Relaxed structures from a DFT study of MoO2Cl2 adsorbed on bare TiN(100)

They can include metastable forms and reference structures, such as a clean host or a free molecule. Learned potentials proposed many of the starting structures, and made any amorphous part.

A slab (Cl2MoN52O2Ti52), relaxed in r2SCAN+rVV10 with the first 52 atoms held:
109
Lattice="10.77 0 0 0 10.77 0 0 0 27" pbc="T T F"
N 0 0 5
Ti 2.071 0.414 5
N 4.142 0.828 5
Ti 6.213 1.243 5
N 8.285 1.657 5
Ti 10.356 2.071 5
N 1.657 2.485 5
Ti 3.728 2.9 5
N 5.799 3.314 5
Ti 7.87 3.728 5
N 9.941 4.142 5
Ti 1.243 4.557 5
N 3.314 4.971 5
Ti 5.385 5.385 5
N 7.456 5.799 5
Ti 9.527 6.213 5
N 0.828 6.628 5
Ti 2.9 7.042 5
N 4.971 7.456 5
Ti 7.042 7.87 5
N 9.113 8.285 5
Ti 0.414 8.699 5
N 2.485 9.113 5
Ti 4.557 9.527 5
N 6.628 9.941 5
Ti 8.699 10.356 5
Ti 0 0 7.112
N 2.071 0.414 7.112
Ti 4.142 0.828 7.112
N 6.213 1.243 7.112
Ti 8.285 1.657 7.112
N 10.356 2.071 7.112
Ti 1.657 2.485 7.112
N 3.728 2.9 7.112
Ti 5.799 3.314 7.112
N 7.87 3.728 7.112
Ti 9.941 4.142 7.112
N 1.243 4.557 7.112
Ti 3.314 4.971 7.112
N 5.385 5.385 7.112
Ti 7.456 5.799 7.112
N 9.527 6.213 7.112
Ti 0.828 6.628 7.112
N 2.9 7.042 7.112
Ti 4.971 7.456 7.112
N 7.042 7.87 7.112
Ti 9.113 8.285 7.112
N 0.414 8.699 7.112
Ti 2.485 9.113 7.112
N 4.557 9.527 7.112
Ti 6.628 9.941 7.112
N 8.699 10.356 7.112
Ti 2.08 0.418 9.219
N 4.146 0.825 9.237
Ti 6.217 1.218 9.215
N 8.285 1.652 9.24
Ti 10.361 2.064 9.222
N 1.657 2.485 9.232
Ti 3.724 2.907 9.221
N 5.798 3.315 9.242
Ti 7.868 3.745 9.212
N 9.938 4.146 9.239
Ti 1.236 4.552 9.223
N 3.318 4.974 9.236
Ti 5.403 5.418 9.228
Ti 9.495 6.233 9.212
N 0.825 6.627 9.239
Ti 2.915 7.044 9.213
Ti 0.387 8.695 9.214
N 2.486 9.113 9.243
Ti 4.592 9.509 9.213
Ti 8.677 10.32 9.204
N 10.765 10.767 9.241
N 7.453 5.802 9.268
N 4.974 7.458 9.269
N 9.116 8.283 9.253
N 6.627 9.944 9.253
Ti 7.047 7.877 9.358
Ti 0.007 0.006 11.224
Ti 4.136 0.835 11.225
Ti 8.286 1.66 11.22
Ti 1.658 2.484 11.229
Ti 5.79 3.313 11.225
Ti 9.954 4.129 11.224
Ti 3.306 4.958 11.226
Ti 0.831 6.624 11.221
Ti 2.476 9.121 11.223
N 6.205 1.266 11.342
N 7.875 3.701 11.324
N 5.371 5.363 11.336
N 9.549 6.199 11.313
N 2.874 7.035 11.325
N 7.026 7.851 11.336
N 0.441 8.704 11.341
N 4.534 9.541 11.316
N 8.719 10.388 11.293
N 2.071 0.415 11.373
N 10.357 2.069 11.373
N 3.725 2.899 11.374
N 1.241 4.553 11.375
Ti 7.471 5.747 11.412
Ti 4.912 7.446 11.411
Ti 9.148 8.284 11.507
Ti 6.616 9.975 11.513
Mo 7.224 8.116 13.333
O 9.064 8.331 13.425
O 6.694 9.898 13.423
Cl 7.565 5.664 13.867
Cl 4.819 7.494 13.866

A slab (Cl2MoN52O2Ti52), relaxed in rev-vdW-DF2 with the first 52 atoms held:
109
Lattice="10.7851 0 0 0 10.7851 0 0 0 27.0378" pbc="T T F"
N 0 0 5.007
Ti 2.074 0.415 5.007
N 4.148 0.829 5.007
Ti 6.222 1.245 5.007
N 8.297 1.659 5.007
Ti 10.37 2.074 5.007
N 1.659 2.489 5.007
Ti 3.733 2.904 5.007
N 5.807 3.319 5.007
Ti 7.881 3.733 5.007
N 9.955 4.148 5.007
Ti 1.245 4.563 5.007
N 3.319 4.978 5.007
Ti 5.393 5.393 5.007
N 7.466 5.807 5.007
Ti 9.54 6.222 5.007
N 0.829 6.637 5.007
Ti 2.904 7.052 5.007
N 4.978 7.466 5.007
Ti 7.052 7.881 5.007
N 9.126 8.297 5.007
Ti 0.415 8.711 5.007
N 2.489 9.126 5.007
Ti 4.563 9.54 5.007
N 6.637 9.955 5.007
Ti 8.711 10.37 5.007
Ti 0 0 7.122
N 2.074 0.415 7.122
Ti 4.148 0.829 7.122
N 6.222 1.245 7.122
Ti 8.297 1.659 7.122
N 10.37 2.074 7.122
Ti 1.659 2.489 7.122
N 3.733 2.904 7.122
Ti 5.807 3.319 7.122
N 7.881 3.733 7.122
Ti 9.955 4.148 7.122
N 1.245 4.563 7.122
Ti 3.319 4.978 7.122
N 5.393 5.393 7.122
Ti 7.466 5.807 7.122
N 9.54 6.222 7.122
Ti 0.829 6.637 7.122
N 2.904 7.052 7.122
Ti 4.978 7.466 7.122
N 7.052 7.881 7.122
Ti 9.126 8.297 7.122
N 0.415 8.711 7.122
Ti 2.489 9.126 7.122
N 4.563 9.54 7.122
Ti 6.637 9.955 7.122
N 8.711 10.37 7.122
N 0 0.001 9.245
Ti 2.069 0.422 9.226
Ti 6.22 1.261 9.223
N 8.293 1.663 9.25
Ti 10.364 2.07 9.227
Ti 3.751 2.937 9.224
Ti 7.849 3.751 9.238
Ti 1.269 4.566 9.224
Ti 9.522 6.22 9.223
Ti 2.938 7.031 9.216
Ti 7.034 7.85 9.224
Ti 0.421 8.716 9.228
Ti 4.567 9.515 9.223
Ti 8.716 10.365 9.229
N 4.148 0.83 9.254
N 1.663 2.492 9.251
N 5.805 3.322 9.278
N 9.954 4.147 9.254
N 3.316 4.978 9.268
N 7.463 5.804 9.278
N 0.834 6.638 9.252
N 4.98 7.47 9.268
N 9.122 8.293 9.251
N 2.492 9.121 9.253
N 6.638 9.952 9.251
Ti 5.389 5.396 9.382
Ti 0.001 0.001 11.242
Ti 4.139 0.818 11.235
Ti 8.31 1.653 11.239
Ti 1.652 2.479 11.238
Ti 9.96 4.138 11.237
Ti 0.824 6.64 11.234
Ti 9.137 8.311 11.237
Ti 2.48 9.132 11.238
Ti 6.644 9.962 11.234
N 6.23 1.217 11.342
N 3.719 2.879 11.333
N 9.568 6.227 11.342
N 2.872 7.072 11.313
N 7.068 7.904 11.331
N 2.072 0.415 11.387
N 10.371 2.07 11.388
Ti 5.818 3.254 11.417
N 7.903 3.719 11.353
N 1.22 4.554 11.358
N 5.41 5.38 11.364
Ti 7.529 5.821 11.417
N 0.416 8.713 11.387
N 4.558 9.566 11.358
N 8.715 10.369 11.388
Ti 3.273 4.963 11.495
Ti 4.977 7.515 11.494
Mo 5.145 5.562 13.343
O 3.369 5.036 13.44
O 4.943 7.401 13.441
Cl 5.772 3.16 13.883
Cl 7.601 5.903 13.883

A slab (Cl2MoN52O2Ti52), relaxed in vdW-DF2 with the first 52 atoms held:
109
Lattice="11.0371 0 0 0 11.0371 0 0 0 27.6696" pbc="T T F"
N 0 0 5.124
Ti 2.122 0.424 5.124
N 4.245 0.849 5.124
Ti 6.367 1.274 5.124
N 8.491 1.698 5.124
Ti 10.613 2.122 5.124
N 1.698 2.547 5.124
Ti 3.821 2.972 5.124
N 5.943 3.396 5.124
Ti 8.065 3.821 5.124
N 10.188 4.245 5.124
Ti 1.274 4.67 5.124
N 3.396 5.094 5.124
Ti 5.519 5.519 5.124
N 7.641 5.943 5.124
Ti 9.763 6.367 5.124
N 0.849 6.792 5.124
Ti 2.972 7.217 5.124
N 5.094 7.641 5.124
Ti 7.217 8.065 5.124
N 9.339 8.491 5.124
Ti 0.424 8.915 5.124
N 2.547 9.339 5.124
Ti 4.67 9.763 5.124
N 6.792 10.188 5.124
Ti 8.915 10.613 5.124
Ti 0 0 7.288
N 2.122 0.424 7.288
Ti 4.245 0.849 7.288
N 6.367 1.274 7.288
Ti 8.491 1.698 7.288
N 10.613 2.122 7.288
Ti 1.698 2.547 7.288
N 3.821 2.972 7.288
Ti 5.943 3.396 7.288
N 8.065 3.821 7.288
Ti 10.188 4.245 7.288
N 1.274 4.67 7.288
Ti 3.396 5.094 7.288
N 5.519 5.519 7.288
Ti 7.641 5.943 7.288
N 9.763 6.367 7.288
Ti 0.849 6.792 7.288
N 2.972 7.217 7.288
Ti 5.094 7.641 7.288
N 7.217 8.065 7.288
Ti 9.339 8.491 7.288
N 0.424 8.915 7.288
Ti 2.547 9.339 7.288
N 4.67 9.763 7.288
Ti 6.792 10.188 7.288
N 8.915 10.613 7.288
Ti 2.115 0.435 9.438
Ti 6.365 1.297 9.441
Ti 10.604 2.117 9.439
Ti 1.308 4.674 9.441
Ti 9.738 6.366 9.44
Ti 3.023 7.185 9.442
Ti 0.432 8.922 9.442
Ti 4.673 9.727 9.44
Ti 8.922 10.605 9.442
N 0 0.001 9.468
N 4.244 0.849 9.482
N 8.486 1.703 9.474
N 1.703 2.552 9.475
Ti 3.847 3.022 9.452
N 5.94 3.404 9.508
Ti 8.017 3.848 9.469
N 10.188 4.245 9.48
N 3.397 5.095 9.487
N 7.633 5.94 9.508
N 0.852 6.793 9.478
N 5.097 7.641 9.487
Ti 7.187 8.02 9.452
N 9.333 8.487 9.476
N 2.55 9.333 9.478
N 6.792 10.185 9.477
Ti 5.511 5.525 9.669
Ti 0.003 0.004 11.509
Ti 4.225 0.826 11.5
Ti 8.514 1.692 11.505
Ti 1.693 2.535 11.504
Ti 10.201 4.226 11.502
Ti 0.833 6.797 11.496
Ti 9.351 8.519 11.503
Ti 2.53 9.341 11.502
Ti 6.801 10.203 11.498
N 2.119 0.423 11.638
N 6.376 1.247 11.601
N 10.615 2.117 11.64
N 3.802 2.948 11.594
N 8.093 3.803 11.614
N 1.247 4.66 11.617
N 9.791 6.375 11.6
N 2.933 7.24 11.567
N 7.229 8.093 11.592
N 0.424 8.919 11.638
N 4.661 9.792 11.617
N 8.921 10.613 11.64
Ti 5.954 3.293 11.714
N 5.543 5.503 11.672
Ti 7.74 5.965 11.714
Ti 3.325 5.08 11.833
Ti 5.093 7.716 11.832
Mo 5.227 5.719 13.699
O 3.416 5.17 13.783
O 5.035 7.6 13.783
Cl 5.894 3.234 14.227
Cl 7.776 6.055 14.226
